Relaxed crystal structures

BaHfAg4 (P6/mmm), relaxed in r2SCAN:
{"group": "P6/mmm", "cell": {"a": 4.687, "c": 7.69}, "sites": [["Ba", "1a", 0, 0, 0], ["Hf", "1b", 0, 0, 0.5], ["Ag", "4h", "1/3", "2/3", 0.3164]]}

BaHfAg4 (Cmmm), relaxed in r2SCAN:
{"group": "Cmmm", "cell": {"a": 4.744, "b": 26.518, "c": 4.687}, "sites": [["Hf", "2a", 0, 0, 0], ["Hf", "2c", 0.5, 0, 0.5], ["Ba", "4i", 0, 0.1701, 0], ["Ag", "4j", 0, 0.0643, 0.5], ["Ag", "4i", 0, 0.4356, 0], ["Ag", "4j", 0, 0.3796, 0.5], ["Ag", "4j", 0, 0.2762, 0.5]]}

BaHfAg4 (Pmma), relaxed in r2SCAN:
{"group": "Pmma", "cell": {"a": 4.635, "b": 4.613, "c": 27.402}, "sites": [["Hf", "2e", 0.25, 0, 0.0358], ["Hf", "2f", 0.25, 0.5, 0.9632], ["Ag", "2f", 0.25, 0.5, 0.1024], ["Ag", "2e", 0.25, 0, 0.8975], ["Ba", "2e", 0.25, 0, 0.2123], ["Ag", "2f", 0.25, 0.5, 0.8399], ["Ag", "2f", 0.25, 0.5, 0.7402], ["Ag", "2f", 0.25, 0.5, 0.3162], ["Ag", "2e", 0.25, 0, 0.6834], ["Ba", "2f", 0.25, 0.5, 0.5805], ["Ag", "2e", 0.25, 0, 0.3724], ["Ag", "2e", 0.25, 0, 0.4726]]}

BaHfAg4 (Pmma), relaxed in r2SCAN:
{"group": "Pmma", "cell": {"a": 5.741, "b": 4.716, "c": 10.49}, "sites": [["Ba", "2e", 0.25, 0, 0.2627], ["Hf", "2b", 0, 0.5, 0], ["Ag", "2d", 0, 0.5, 0.5], ["Ag", "2e", 0.25, 0, 0.5791], ["Ag", "2e", 0.25, 0, 0.9177], ["Ag", "2f", 0.25, 0.5, 0.7476]]}

BaHfAg4 (Pmma), relaxed in r2SCAN:
{"group": "Pmma", "cell": {"a": 4.759, "b": 4.718, "c": 78.933}, "sites": [["Hf", "2e", 0.25, 0, 0.0121], ["Hf", "2f", 0.25, 0.5, 0.9879], ["Ag", "2f", 0.25, 0.5, 0.0333], ["Ag", "2e", 0.25, 0, 0.9666], ["Ag", "2e", 0.25, 0, 0.0529], ["Ag", "2f", 0.25, 0.5, 0.947], ["Hf", "2f", 0.25, 0.5, 0.0741], ["Hf", "2e", 0.25, 0, 0.9259], ["Hf", "2e", 0.25, 0, 0.0984], ["Hf", "2f", 0.25, 0.5, 0.9013], ["Ag", "2f", 0.25, 0.5, 0.1203], ["Ag", "2e", 0.25, 0, 0.8798], ["Ag", "2f", 0.25, 0.5, 0.8606], ["Ba", "2e", 0.25, 0, 0.1575], ["Ag", "2f", 0.25, 0.5, 0.826], ["Ag", "2f", 0.25, 0.5, 0.1922], ["Ag", "2e", 0.25, 0, 0.8075], ["Ag", "2e", 0.25, 0, 0.2105], ["Ba", "2f", 0.25, 0.5, 0.7732], ["Ag", "2e", 0.25, 0, 0.2451], ["Ag", "2e", 0.25, 0, 0.7374], ["Ba", "2f", 0.25, 0.5, 0.281], ["Ag", "2e", 0.25, 0, 0.7028], ["Ag", "2e", 0.25, 0, 0.3152], ["Ag", "2f", 0.25, 0.5, 0.6844], ["Ag", "2f", 0.25, 0.5, 0.3336], ["Ba", "2e", 0.25, 0, 0.6501], ["Ag", "2f", 0.25, 0.5, 0.3683], ["Ag", "2f", 0.25, 0.5, 0.6144], ["Ba", "2e", 0.25, 0, 0.404], ["Ag", "2f", 0.25, 0.5, 0.5797], ["Ag", "2f", 0.25, 0.5, 0.4383], ["Ag", "2e", 0.25, 0, 0.5614], ["Ag", "2e", 0.25, 0, 0.4566], ["Ba", "2f", 0.25, 0.5, 0.5271], ["Ag", "2e", 0.25, 0, 0.4913]]}

BaAg4 (I4/mmm), relaxed in r2SCAN:
{"group": "I4/mmm", "cell": {"a": 4.671, "c": 11.404}, "sites": [["Ba", "2a", 0, 0, 0], ["Ag", "4d", 0, 0.5, 0.25], ["Ag", "4e", 0, 0, 0.3811]]}

BaHfAg4 (Pmma), relaxed in r2SCAN:
{"group": "Pmma", "cell": {"a": 4.777, "b": 4.668, "c": 79.794}, "sites": [["Hf", "2e", 0.25, 0, 0.012], ["Hf", "2f", 0.25, 0.5, 0.988], ["Ag", "2f", 0.25, 0.5, 0.0332], ["Ag", "2e", 0.25, 0, 0.9668], ["Ag", "2e", 0.25, 0, 0.0527], ["Ag", "2f", 0.25, 0.5, 0.9473], ["Hf", "2f", 0.25, 0.5, 0.0738], ["Hf", "2e", 0.25, 0, 0.9262], ["Hf", "2e", 0.25, 0, 0.0979], ["Hf", "2f", 0.25, 0.5, 0.902], ["Ag", "2f", 0.25, 0.5, 0.1198], ["Ag", "2e", 0.25, 0, 0.8803], ["Ag", "2e", 0.25, 0, 0.1394], ["Ag", "2f", 0.25, 0.5, 0.8606], ["Ag", "2f", 0.25, 0.5, 0.1591], ["Ag", "2e", 0.25, 0, 0.841], ["Ag", "2e", 0.25, 0, 0.1784], ["Ag", "2f", 0.25, 0.5, 0.8214], ["Ag", "2f", 0.25, 0.5, 0.1971], ["Ba", "2e", 0.25, 0, 0.7865], ["Ag", "2f", 0.25, 0.5, 0.2315], ["Ag", "2f", 0.25, 0.5, 0.7512], ["Ba", "2e", 0.25, 0, 0.266], ["Ag", "2f", 0.25, 0.5, 0.7166], ["Ag", "2f", 0.25, 0.5, 0.3007], ["Ba", "2e", 0.25, 0, 0.682], ["Ag", "2f", 0.25, 0.5, 0.3354], ["Ag", "2f", 0.25, 0.5, 0.6473], ["Ba", "2e", 0.25, 0, 0.37], ["Ag", "2f", 0.25, 0.5, 0.6127], ["Ag", "2f", 0.25, 0.5, 0.4047], ["Ba", "2e", 0.25, 0, 0.578], ["Ag", "2f", 0.25, 0.5, 0.4393], ["Ag", "2f", 0.25, 0.5, 0.5433], ["Ba", "2e", 0.25, 0, 0.474], ["Ag", "2f", 0.25, 0.5, 0.5087]]}

BaHfAg4 (Pmma), relaxed in r2SCAN:
{"group": "Pmma", "cell": {"a": 4.713, "b": 4.723, "c": 80.019}, "sites": [["Hf", "2e", 0.25, 0, 0.012], ["Hf", "2f", 0.25, 0.5, 0.988], ["Ag", "2f", 0.25, 0.5, 0.0331], ["Ag", "2e", 0.25, 0, 0.9669], ["Ag", "2e", 0.25, 0, 0.0527], ["Ag", "2f", 0.25, 0.5, 0.9473], ["Hf", "2f", 0.25, 0.5, 0.0737], ["Hf", "2e", 0.25, 0, 0.9263], ["Hf", "2e", 0.25, 0, 0.0978], ["Hf", "2f", 0.25, 0.5, 0.9022], ["Ag", "2f", 0.25, 0.5, 0.1198], ["Ag", "2e", 0.25, 0, 0.8803], ["Ag", "2e", 0.25, 0, 0.1394], ["Ag", "2f", 0.25, 0.5, 0.8606], ["Ag", "2f", 0.25, 0.5, 0.159], ["Ag", "2e", 0.25, 0, 0.8411], ["Ag", "2e", 0.25, 0, 0.1783], ["Ag", "2f", 0.25, 0.5, 0.8217], ["Ag", "2f", 0.25, 0.5, 0.197], ["Ba", "2e", 0.25, 0, 0.7865], ["Ag", "2f", 0.25, 0.5, 0.2312], ["Ag", "2e", 0.25, 0, 0.2489], ["Ba", "2f", 0.25, 0.5, 0.7339], ["Ag", "2e", 0.25, 0, 0.2832], ["Ag", "2e", 0.25, 0, 0.699], ["Ba", "2f", 0.25, 0.5, 0.3181], ["Ag", "2e", 0.25, 0, 0.6647], ["Ag", "2f", 0.25, 0.5, 0.6471], ["Ba", "2e", 0.25, 0, 0.37], ["Ag", "2f", 0.25, 0.5, 0.6128], ["Ag", "2f", 0.25, 0.5, 0.4049], ["Ba", "2e", 0.25, 0, 0.5779], ["Ag", "2f", 0.25, 0.5, 0.4392], ["Ag", "2e", 0.25, 0, 0.4568], ["Ba", "2f", 0.25, 0.5, 0.526], ["Ag", "2e", 0.25, 0, 0.4911]]}

BaHfAg4 (Pmma), relaxed in r2SCAN:
{"group": "Pmma", "cell": {"a": 4.72, "b": 4.605, "c": 81.433}, "sites": [["Hf", "2e", 0.25, 0, 0.012], ["Hf", "2f", 0.25, 0.5, 0.988], ["Ag", "2f", 0.25, 0.5, 0.0342], ["Ag", "2e", 0.25, 0, 0.9658], ["Ag", "2e", 0.25, 0, 0.0541], ["Ag", "2f", 0.25, 0.5, 0.9459], ["Ag", "2f", 0.25, 0.5, 0.0739], ["Ag", "2e", 0.25, 0, 0.9261], ["Hf", "2e", 0.25, 0, 0.096], ["Hf", "2f", 0.25, 0.5, 0.904], ["Hf", "2f", 0.25, 0.5, 0.1201], ["Hf", "2e", 0.25, 0, 0.88], ["Ag", "2e", 0.25, 0, 0.142], ["Ag", "2f", 0.25, 0.5, 0.8581], ["Ag", "2f", 0.25, 0.5, 0.1619], ["Ag", "2e", 0.25, 0, 0.8383], ["Ag", "2e", 0.25, 0, 0.1812], ["Ag", "2f", 0.25, 0.5, 0.8185], ["Ag", "2f", 0.25, 0.5, 0.1999], ["Ba", "2e", 0.25, 0, 0.7839], ["Ag", "2f", 0.25, 0.5, 0.2336], ["Ag", "2f", 0.25, 0.5, 0.7488], ["Ba", "2e", 0.25, 0, 0.2682], ["Ag", "2f", 0.25, 0.5, 0.7148], ["Ag", "2f", 0.25, 0.5, 0.3027], ["Ba", "2e", 0.25, 0, 0.6803], ["Ag", "2f", 0.25, 0.5, 0.3367], ["Ag", "2f", 0.25, 0.5, 0.6458], ["Ba", "2e", 0.25, 0, 0.3712], ["Ag", "2f", 0.25, 0.5, 0.6118], ["Ag", "2f", 0.25, 0.5, 0.4057], ["Ba", "2e", 0.25, 0, 0.5773], ["Ag", "2f", 0.25, 0.5, 0.4397], ["Ag", "2f", 0.25, 0.5, 0.5428], ["Ba", "2e", 0.25, 0, 0.4742], ["Ag", "2f", 0.25, 0.5, 0.5088]]}

BaHfAg4 (Pmma), relaxed in r2SCAN:
{"group": "Pmma", "cell": {"a": 4.732, "b": 4.694, "c": 53.438}, "sites": [["Ba", "2e", 0.25, 0, 0.117], ["Ba", "2e", 0.25, 0, 0.2742], ["Ba", "2e", 0.25, 0, 0.805], ["Ba", "2f", 0.25, 0.5, 0.0389], ["Hf", "2e", 0.25, 0, 0.4178], ["Hf", "2e", 0.25, 0, 0.5462], ["Hf", "2f", 0.25, 0.5, 0.4538], ["Hf", "2f", 0.25, 0.5, 0.5824], ["Ag", "2e", 0.25, 0, 0.3557], ["Ag", "2e", 0.25, 0, 0.4854], ["Ag", "2e", 0.25, 0, 0.6149], ["Ag", "2e", 0.25, 0, 0.6735], ["Ag", "2e", 0.25, 0, 0.9354], ["Ag", "2e", 0.25, 0, 0.9868], ["Ag", "2f", 0.25, 0.5, 0.1693], ["Ag", "2f", 0.25, 0.5, 0.2208], ["Ag", "2f", 0.25, 0.5, 0.3264], ["Ag", "2f", 0.25, 0.5, 0.3851], ["Ag", "2f", 0.25, 0.5, 0.5146], ["Ag", "2f", 0.25, 0.5, 0.6445], ["Ag", "2f", 0.25, 0.5, 0.7013], ["Ag", "2f", 0.25, 0.5, 0.7525], ["Ag", "2f", 0.25, 0.5, 0.857], ["Ag", "2f", 0.25, 0.5, 0.9085]]}

BaHfAg4 (P2/m), no spin, relaxed in r2SCAN:
{"group": "P2/m", "cell": {"a": 4.792, "b": 4.665, "c": 79.621, "beta": 90.11}, "sites": [["Hf", "2m", 0.2505, 0, 0.012], ["Hf", "2n", 0.2497, 0.5, 0.988], ["Ag", "2n", 0.2505, 0.5, 0.0332], ["Ag", "2m", 0.2484, 0, 0.9668], ["Ag", "2m", 0.2526, 0, 0.0527], ["Ag", "2n", 0.2493, 0.5, 0.9473], ["Hf", "2n", 0.2511, 0.5, 0.0738], ["Hf", "2m", 0.2464, 0, 0.9262], ["Hf", "2m", 0.2563, 0, 0.098], ["Hf", "2n", 0.25, 0.5, 0.902], ["Ag", "2n", 0.2364, 0.5, 0.1199], ["Ag", "2m", 0.229, 0, 0.8802], ["Ag", "2m", 0.2867, 0, 0.1395], ["Ag", "2n", 0.2776, 0.5, 0.8605], ["Ag", "2n", 0.2124, 0.5, 0.1591], ["Ag", "2m", 0.2017, 0, 0.8409], ["Ag", "2m", 0.3021, 0, 0.1781], ["Ag", "2n", 0.2862, 0.5, 0.8216], ["Ag", "2n", 0.221, 0.5, 0.1968], ["Ba", "2m", 0.2577, 0, 0.7865], ["Ag", "2n", 0.241, 0.5, 0.2313], ["Ag", "2n", 0.2588, 0.5, 0.7513], ["Ba", "2m", 0.2427, 0, 0.2659], ["Ag", "2n", 0.2567, 0.5, 0.7166], ["Ag", "2n", 0.2438, 0.5, 0.3006], ["Ba", "2m", 0.2556, 0, 0.682], ["Ag", "2n", 0.2449, 0.5, 0.3353], ["Ag", "2n", 0.2545, 0.5, 0.6474], ["Ba", "2m", 0.246, 0, 0.3699], ["Ag", "2n", 0.2535, 0.5, 0.6127], ["Ag", "2n", 0.2471, 0.5, 0.4046], ["Ba", "2m", 0.2524, 0, 0.578], ["Ag", "2n", 0.2481, 0.5, 0.4393], ["Ag", "2n", 0.2513, 0.5, 0.5434], ["Ba", "2m", 0.2492, 0, 0.474], ["Ag", "2n", 0.2503, 0.5, 0.5086]]}
